Relaxed surfaces of SnCoFe2 (Cmcm)

Miller indices refer to the conventional cell with roughly a = 5.4 Å, b = 9.4 Å, c = 4.3 Å. A slab's termination, or an adsorbate's site, needn't be the most stable one. Unless it was free, the lattice is the bulk crystal's, which may come from another functional.

A (110) slab (6 Co, 12 Fe and 6 Sn atoms, net moment 43.3 μB), relaxed in r2SCAN:
24
Lattice="4.2776 0 0 0 5.5458 0 0 0 26.9233" pbc="T T F"
Sn 3.208 5.451 7.065
Fe 3.208 2.694 7.473
Fe 1.069 1.442 8.027
Co 1.069 3.89 8.017
Co 3.208 1.371 9.468
Fe 3.208 3.959 9.491
Fe 1.069 2.689 10.12
Sn 1.069 5.463 10.285
Sn 3.208 2.6 11.896
Fe 3.208 5.39 12.113
Co 1.069 1.125 12.73
Fe 1.069 4.136 12.713
Fe 3.208 1.073 14.21
Co 3.208 4.084 14.193
Fe 1.069 5.364 14.81
Sn 1.069 2.609 15.027
Sn 3.208 5.292 16.638
Fe 3.208 2.519 16.803
Fe 1.069 1.25 17.432
Co 1.069 3.838 17.455
Co 3.208 1.318 18.906
Fe 3.208 3.766 18.896
Fe 1.069 2.514 19.45
Sn 1.069 5.304 19.859

A (010) slab (6 Co, 12 Fe and 6 Sn atoms, net moment 43.6 μB), relaxed in r2SCAN:
24
Lattice="4.2776 0 0 0 5.4608 0 0 0 27.2167" pbc="T T F"
Sn 1.069 0 7.075
Co 1.069 2.73 7.5
Fe 3.208 1.52 8.079
Fe 3.208 3.941 8.079
Fe 1.069 1.497 9.525
Fe 1.069 3.964 9.525
Co 3.208 2.73 10.294
Sn 3.208 0 10.41
Sn 1.069 2.73 11.978
Co 1.069 0 12.151
Fe 3.208 1.215 12.899
Fe 3.208 4.245 12.899
Fe 1.069 1.215 14.318
Fe 1.069 4.245 14.318
Co 3.208 0 15.065
Sn 3.208 2.73 15.238
Sn 1.069 0 16.807
Co 1.069 2.73 16.923
Fe 3.208 1.497 17.692
Fe 3.208 3.964 17.692
Fe 1.069 1.52 19.138
Fe 1.069 3.941 19.138
Co 3.208 2.73 19.716
Sn 3.208 0 20.142

A (001) slab (6 Co, 12 Fe and 6 Sn atoms, net moment 44.9 μB), relaxed in r2SCAN:
24
Lattice="5.4608 0 0 2.7304 4.8271 0 0 0 24.9741" pbc="T T F"
Sn 5.461 3.183 6.832
Fe 1.241 0.715 7.217
Fe 4.219 0.715 7.217
Co 2.73 3.365 7.265
Co 5.461 1.504 9.231
Fe 3.975 4.113 9.236
Fe 6.947 4.113 9.236
Sn 2.73 1.646 9.315
Fe 1.213 0.695 11.43
Fe 4.247 0.695 11.43
Sn 5.461 3.182 11.404
Co 2.73 3.367 11.435
Co 5.461 1.46 13.539
Fe 3.944 4.132 13.544
Fe 6.978 4.132 13.544
Sn 2.73 1.645 13.57
Fe 1.244 0.714 15.738
Fe 4.216 0.714 15.738
Sn 5.461 3.181 15.659
Co 2.73 3.323 15.743
Co 5.461 1.462 17.709
Fe 3.972 4.113 17.757
Fe 6.95 4.113 17.757
Sn 2.73 1.644 18.143

A (021) slab (8 Co, 16 Fe and 8 Sn atoms, net moment 59.3 μB), relaxed in r2SCAN:
32
Lattice="5.4608 0 0 2.7304 6.4497 0 0 0 26.413" pbc="T T F"
Fe 4.253 4.646 7.407
Fe 6.669 4.646 7.407
Sn 2.73 2.424 7.926
Sn 5.461 0.185 8.331
Co 5.461 2.87 8.613
Co 5.461 6.303 8.758
Fe 4.06 4.424 9.759
Fe 6.862 4.424 9.759
Fe 1.312 1.636 10.302
Fe 4.149 1.636 10.302
Co 2.73 6.154 11.337
Sn 5.461 6.02 11.417
Co 5.461 3.25 11.598
Sn 2.73 3.448 11.945
Fe 1.19 1.343 12.833
Fe 4.271 1.343 12.833
Fe 3.92 5.372 13.58
Fe 7.002 5.372 13.58
Sn 5.461 3.267 14.468
Co 2.73 3.465 14.815
Sn 2.73 0.695 14.996
Co 5.461 0.562 15.076
Fe 4.042 5.079 16.112
Fe 6.88 5.079 16.112
Fe 1.33 2.292 16.654
Fe 4.131 2.292 16.654
Co 2.73 0.412 17.655
Co 2.73 3.845 17.8
Sn 5.461 0.08 18.082
Sn 5.461 4.292 18.487
Fe 1.522 2.07 19.006
Fe 3.939 2.07 19.006

A (111) slab (8 Co, 16 Fe and 8 Sn atoms, net moment 59.1 μB), relaxed in r2SCAN:
32
Lattice="5.5458 0 0 2.6886 6.3946 0 0 0 26.3796" pbc="T T F"
Fe 6.777 4.061 7.39
Co 4.369 4.067 7.46
Sn 2.78 6.183 7.979
Sn 2.801 2.197 8.42
Fe 5.549 5.857 8.562
Fe 5.576 2.45 8.746
Fe 4.182 4.301 9.805
Co 6.976 4.34 9.771
Co 1.498 0.609 10.283
Fe 4.203 0.648 10.29
Fe 2.843 2.499 11.365
Sn 5.646 2.674 11.427
Fe 5.557 5.483 11.625
Sn 2.77 5.303 11.902
Fe 1.682 0.95 12.872
Co 4.101 0.952 12.854
Co 1.614 3.428 13.525
Fe 4.032 3.429 13.508
Sn 5.633 5.472 14.478
Fe 2.846 5.292 14.755
Sn 5.614 1.706 14.952
Fe 2.871 1.881 15.014
Fe 7.057 3.732 16.089
Co 4.216 3.771 16.097
Co 4.284 0.04 16.608
Fe 1.532 0.079 16.575
Fe 5.685 1.93 17.634
Fe 2.854 4.918 17.818
Sn 2.914 2.183 17.959
Sn 5.623 4.592 18.401
Co 1.346 0.313 18.92
Fe 4.483 0.319 18.989

A (113) slab (16 Co, 32 Fe and 16 Sn atoms, net moment 118.8 μB), relaxed in r2SCAN:
64
Lattice="5.5458 0 0 2.52 14.8872 0 0 0 26.3059" pbc="T T F"
Fe 6.617 10.933 7.339
Co 4.198 10.91 7.403
Sn 2.626 8.735 7.497
Fe 5.416 8.946 7.992
Fe 3.942 6.718 8.74
Sn 2.611 12.71 8.691
Co 1.38 6.731 8.773
Sn 5.462 4.491 8.904
Fe 5.382 12.232 9.071
Fe 2.695 4.648 9.305
Fe 3.988 10.279 9.634
Co 6.806 10.31 9.625
Fe 1.21 2.314 9.952
Co 4.248 2.337 9.982
Sn 2.766 0.085 10.106
Fe 5.54 0.168 10.415
Fe 2.664 7.997 10.419
Sn 5.459 8.138 10.546
Fe 1.474 5.91 11.073
Co 3.987 5.902 11.056
Co 4.037 12.635 11.102
Fe 6.715 12.675 11.108
Fe 5.529 3.508 11.737
Fe 5.397 10.704 11.708
Sn 2.771 3.618 11.825
Sn 2.607 10.34 11.979
Co 1.305 1.42 12.221
Fe 4.322 1.402 12.203
Co 1.456 7.905 12.744
Fe 3.836 7.885 12.735
Fe 5.384 13.945 12.836
Sn 2.628 14.029 12.961
Sn 5.438 5.774 13.344
Fe 2.682 5.859 13.47
Fe 4.23 11.918 13.571
Co 6.61 11.898 13.561
Fe 1.224 3.514 14.103
Co 4.241 3.497 14.085
Sn 5.459 9.464 14.327
Sn 2.775 1.298 14.481
Fe 5.562 1.408 14.569
Fe 2.669 9.1 14.598
Fe 1.351 7.129 15.198
Co 4.029 7.169 15.204
Co 4.079 13.901 15.25
Fe 6.592 13.894 15.233
Sn 2.607 11.666 15.76
Fe 5.552 4.748 15.891
Fe 5.402 11.807 15.887
Sn 2.78 4.832 16.2
Co 1.298 2.58 16.324
Fe 4.336 2.603 16.354
Fe 4.077 9.525 16.672
Co 6.806 9.494 16.681
Fe 2.851 0.268 17
Fe 2.684 7.572 17.235
Sn 0.084 0.425 17.402
Co 6.685 13.073 17.533
Sn 5.455 7.094 17.615
Fe 4.124 13.085 17.565
Fe 2.649 10.857 18.314
Sn 5.44 11.068 18.808
Co 3.868 8.894 18.903
Fe 6.995 8.871 18.967

A (331) slab (14 Co, 28 Fe and 14 Sn atoms, net moment 101.7 μB), relaxed in r2SCAN:
56
Lattice="5.5458 0 0 2.6886 13.6849 0 0 0 25.3933" pbc="T T F"
Sn 5.663 2.016 7.144
Co 4.372 13.511 7.502
Fe 6.765 13.507 7.458
Fe 2.88 1.951 7.688
Sn 5.657 5.997 8.547
Co 1.589 3.672 8.783
Fe 4.232 3.691 8.786
Fe 2.859 5.767 8.933
Sn 2.796 12.284 9.193
Fe 5.574 12.559 9.373
Fe 1.553 1.024 9.505
Co 4.278 1.058 9.484
Sn 5.636 9.851 9.864
Co 1.658 7.613 10.164
Fe 4.09 7.6 10.182
Fe 2.849 9.801 10.346
Fe 2.885 2.905 10.631
Fe 1.583 5.125 10.847
Co 4.189 5.117 10.828
Sn 5.655 2.815 10.91
Fe 4.131 11.64 11.548
Co 7.09 11.624 11.561
Sn 2.956 0.256 11.704
Fe 0.16 0.123 11.833
Fe 2.864 6.885 12.132
Co 4.165 9.123 12.216
Fe 7.144 9.126 12.229
Sn 5.633 6.845 12.313
Sn 2.939 4.247 13.08
Fe 1.428 1.967 13.164
Co 4.407 1.97 13.178
Fe 5.708 4.208 13.262
Fe 2.865 10.97 13.561
Sn 5.616 10.836 13.69
Fe 7.13 13.138 13.845
Co 4.171 13.153 13.832
Fe 1.443 5.967 14.547
Sn 2.917 8.278 14.484
Co 4.382 5.975 14.565
Fe 5.687 8.188 14.762
Fe 5.722 1.292 15.047
Co 1.368 3.48 15.229
Fe 4.481 3.493 15.211
Sn 2.936 1.242 15.529
Co 4.294 10.035 15.909
Fe 7.019 10.069 15.889
Fe 5.687 12.219 16.02
Sn 2.918 12.494 16.2
Fe 5.713 5.326 16.46
Fe 4.34 7.402 16.608
Co 6.982 7.421 16.61
Sn 2.914 5.095 16.847
Fe 5.692 9.141 17.705
Fe 4.495 11.271 17.936
Co 6.889 11.266 17.892
Sn 2.909 9.076 18.249

A (112) slab (12 Co, 24 Fe and 12 Sn atoms, net moment 88.9 μB), relaxed in r2SCAN:
48
Lattice="5.5458 0 0 -0.1686 10.4244 0 0 0 26.5783" pbc="T T F"
Fe 3.919 6.925 7.394
Co 1.5 6.908 7.46
Sn -0.07 4.764 7.779
Fe 2.719 5.018 8.249
Sn -0.084 8.828 8.544
Fe 2.686 8.385 8.988
Fe 1.21 2.884 9.251
Co 4.246 2.905 9.264
Sn 2.766 0.746 9.716
Fe 1.298 6.518 9.748
Co 4.112 6.547 9.734
Fe 5.53 0.851 10.005
Fe -0.026 4.364 10.773
Sn 2.769 4.492 10.87
Co 1.334 9.012 10.961
Fe 4.024 9.045 10.969
Co 1.304 2.353 11.64
Fe 4.353 2.353 11.631
Fe 2.7 7.154 11.781
Sn -0.088 6.859 12.065
Fe 2.854 0.074 12.539
Sn 0.097 0.189 12.669
Fe 1.159 4.534 13.077
Co 4.316 4.545 13.084
Fe 1.53 8.577 13.502
Co 3.918 8.566 13.494
Sn 2.761 2.498 13.909
Fe 0.004 2.613 14.039
Sn 2.777 6.253 14.513
Fe -0.011 5.957 14.797
Co 1.553 0.334 14.938
Fe 4.05 0.334 14.948
Co 1.355 4.099 15.617
Fe 4.21 4.066 15.609
Sn -0.081 8.619 15.708
Fe 2.714 8.747 15.806
Fe 2.873 1.836 16.574
Fe 1.39 6.593 16.83
Co 4.122 6.564 16.844
Sn 0.092 1.941 16.862
Fe 1.478 10.227 17.327
Co 3.988 10.206 17.315
Fe 0.002 4.726 17.59
Sn 2.773 4.283 18.035
Fe -0.031 8.093 18.329
Sn 2.759 8.347 18.8
Co 1.189 6.204 19.118
Fe 4.316 6.186 19.185
